Relaxed surfaces of Ca2Pd6Si (R-3m)

Miller indices refer to the conventional cell with roughly a = 5.8 Å, c = 16.0 Å. A slab's termination, or an adsorbate's site, needn't be the most stable one. Unless it was free, the lattice is the bulk crystal's, which may come from another functional.

A (0001) slab (6 Ca, 18 Pd and 3 Si atoms), relaxed in r2SCAN:
27
Lattice="5.8244 0 0 -2.9122 5.0441 0 0 0 28.8415" pbc="T T F"
Pd 0 1.729 7.435
Pd -1.414 4.179 7.435
Pd 1.414 4.179 7.435
Ca 2.912 1.681 8.015
Si 0 0 8.984
Ca 0 3.363 10.05
Pd 1.476 0.852 10.629
Pd 4.349 0.852 10.629
Pd 2.912 3.34 10.629
Pd 2.912 0.037 12.838
Pd 1.489 2.503 12.838
Pd 4.336 2.503 12.838
Ca 0 0 13.338
Si 0 3.363 14.421
Ca 2.912 1.681 15.504
Pd 0 1.644 16.003
Pd -1.489 4.222 16.003
Pd 1.489 4.222 16.003
Pd 1.437 0.829 18.212
Pd 4.388 0.829 18.212
Pd 2.912 3.385 18.212
Ca 0 3.363 18.791
Si 2.912 1.681 19.857
Ca 0 0 20.827
Pd -1.414 2.546 21.406
Pd 1.414 2.546 21.406
Pd 0 4.996 21.406

A (10-11) slab (6 Ca, 18 Pd and 3 Si atoms), relaxed in r2SCAN:
27
Lattice="5.8244 0 0 -2.9122 5.6069 0 0 0 27.2314" pbc="T T F"
Pd 1.498 1.201 7.483
Pd 4.326 1.201 7.483
Ca 0 3.984 7.462
Pd 2.912 3.483 7.897
Si 0 0.033 8.789
Pd 0 2.044 9.976
Ca 2.912 1.505 10.067
Pd -1.407 4.405 10.109
Pd 1.407 4.405 10.109
Pd -1.422 2.747 12.314
Pd 1.422 2.747 12.314
Ca 2.912 5.574 12.355
Pd 0 5.102 12.455
Si 2.912 1.513 13.616
Pd 2.912 3.53 14.777
Pd 1.422 0.278 14.918
Pd 4.402 0.278 14.918
Ca 0 3.058 14.876
Pd -1.506 4.227 17.122
Pd 1.506 4.227 17.122
Ca 2.912 1.52 17.164
Pd 0 0.982 17.255
Si 0 2.992 18.443
Pd 0 5.149 19.334
Pd 1.498 1.825 19.748
Pd 4.326 1.825 19.748
Ca 2.912 4.648 19.77

A (10-14) slab (8 Ca, 24 Pd and 4 Si atoms), relaxed in r2SCAN:
36
Lattice="5.8244 0 0 0 8.5931 0 0 0 27.9611" pbc="T T F"
Pd 1.475 0.184 7.778
Pd 4.35 0.184 7.778
Pd 0 2.525 9.005
Ca 2.912 6.477 9.077
Pd 0 6.492 9.436
Si 0 0.281 9.512
Ca 2.912 1.957 9.575
Pd 1.401 4.353 10.505
Pd 4.424 4.353 10.505
Pd 1.534 8.24 11.134
Pd 4.291 8.24 11.134
Ca 0 2 12.172
Si 2.912 3.853 12.237
Pd 2.912 6.191 12.369
Ca 0 5.945 12.54
Pd 2.912 1.566 12.674
Pd 1.465 8.133 13.881
Pd 4.359 8.133 13.881
Pd 1.447 3.711 14.08
Pd 4.377 3.711 14.08
Pd 0 1.684 15.287
Ca 2.912 5.898 15.422
Pd 0 5.652 15.592
Si 0 7.99 15.724
Ca 2.912 1.25 15.789
Pd 1.379 3.603 16.827
Pd 4.446 3.603 16.827
Pd 1.511 7.49 17.456
Pd 4.313 7.49 17.456
Ca 0 1.293 18.386
Si 2.912 2.97 18.449
Pd 2.912 5.351 18.525
Ca 0 5.366 18.884
Pd 2.912 0.725 18.956
Pd 1.438 3.066 20.183
Pd 4.387 3.066 20.183

A (10-17) slab (12 Ca, 36 Pd and 6 Si atoms), relaxed in r2SCAN:
54
Lattice="5.8244 0 0 -2.9122 12.928 0 0 0 29.0146" pbc="T T F"
Pd -1.439 12.773 7.879
Pd 1.439 12.773 7.879
Pd 0 2.383 8.505
Ca 2.912 2.001 9.21
Si 0 0.346 9.547
Pd 1.429 4.52 9.518
Pd 4.396 4.52 9.518
Ca 0 10.855 9.679
Pd 2.912 10.949 9.99
Pd 2.912 6.821 10.492
Ca 0 6.521 11.078
Pd 1.544 0.147 11.262
Pd 4.281 0.147 11.262
Si 2.912 4.62 11.314
Pd -1.529 9.046 11.457
Pd 1.529 9.046 11.457
Ca 0 2.691 11.65
Pd 2.912 2.413 12.286
Pd 0 11.358 12.946
Ca 2.912 11.142 13.071
Pd 1.453 4.702 13.171
Pd 4.371 4.702 13.171
Si 0 9.04 13.234
Ca 2.912 7.227 13.581
Pd 1.459 0.693 13.946
Pd 4.365 0.693 13.946
Pd 0 6.91 14.139
Pd 0 3.123 14.876
Pd -1.459 9.34 15.069
Pd 1.459 9.34 15.069
Ca 2.912 2.806 15.434
Si 0 0.993 15.781
Pd 1.453 5.33 15.843
Pd 4.371 5.33 15.843
Ca 0 11.819 15.944
Pd 2.912 11.603 16.069
Pd 2.912 7.62 16.728
Ca 0 7.342 17.364
Pd 1.529 0.987 17.558
Pd 4.295 0.987 17.558
Si 2.912 5.413 17.701
Pd -1.544 9.885 17.752
Pd 1.544 9.885 17.752
Ca 0 3.512 17.937
Pd 2.912 3.212 18.522
Pd 0 12.012 19.024
Ca 2.912 12.106 19.336
Pd 1.429 5.513 19.497
Pd 4.396 5.513 19.497
Si 0 9.687 19.467
Ca 2.912 8.031 19.804
Pd 0 7.65 20.51
Pd -1.473 10.188 21.135
Pd 1.473 10.188 21.135
